Relaxed crystal structures

Na2Ga7Ge (P-4m2), relaxed in r2SCAN:
{"group": "P-4m2", "cell": {"a": 4.261, "c": 10.998}, "sites": [["Na", "2g", 0, 0.5, 0.2452], ["Ga", "1a", 0, 0, 0], ["Ga", "1b", 0.5, 0.5, 0], ["Ga", "1c", 0.5, 0.5, 0.5], ["Ga", "2g", 0, 0.5, 0.6392], ["Ga", "2g", 0, 0.5, 0.8635], ["Ge", "1d", 0, 0, 0.5]]}

Sr2Ga7Ge (P-4m2), relaxed in r2SCAN:
{"group": "P-4m2", "cell": {"a": 4.509, "c": 10.472}, "sites": [["Sr", "2g", 0, 0.5, 0.2509], ["Ga", "1a", 0, 0, 0], ["Ga", "1b", 0.5, 0.5, 0], ["Ga", "1c", 0.5, 0.5, 0.5], ["Ga", "2g", 0, 0.5, 0.6291], ["Ga", "2g", 0, 0.5, 0.8694], ["Ge", "1d", 0, 0, 0.5]]}

Ca2PdGa7 (P-4m2), relaxed in r2SCAN:
{"group": "P-4m2", "cell": {"a": 4.22, "c": 10.84}, "sites": [["Ca", "2g", 0, 0.5, 0.2425], ["Pd", "1a", 0, 0, 0], ["Ga", "1b", 0.5, 0.5, 0], ["Ga", "1c", 0.5, 0.5, 0.5], ["Ga", "1d", 0, 0, 0.5], ["Ga", "2g", 0, 0.5, 0.6398], ["Ga", "2g", 0, 0.5, 0.8681]]}

Na2Ga5Ge3 (P-4m2), relaxed in r2SCAN:
{"group": "P-4m2", "cell": {"a": 4.393, "c": 10.603}, "sites": [["Na", "2g", 0, 0.5, 0.2476], ["Ga", "1a", 0, 0, 0], ["Ge", "1b", 0.5, 0.5, 0], ["Ge", "1c", 0.5, 0.5, 0.5], ["Ga", "2g", 0, 0.5, 0.6338], ["Ga", "2g", 0, 0.5, 0.8655], ["Ge", "1d", 0, 0, 0.5]]}

Ca2PdGa7 (P-4m2), relaxed in PBEsol:
{"group": "P-4m2", "cell": {"a": 4.17, "c": 10.904}, "sites": [["Ca", "2g", 0, 0.5, 0.2412], ["Pd", "1a", 0, 0, 0], ["Ga", "1b", 0.5, 0.5, 0], ["Ga", "1c", 0.5, 0.5, 0.5], ["Ga", "1d", 0, 0, 0.5], ["Ga", "2g", 0, 0.5, 0.6419], ["Ga", "2g", 0, 0.5, 0.8677]]}
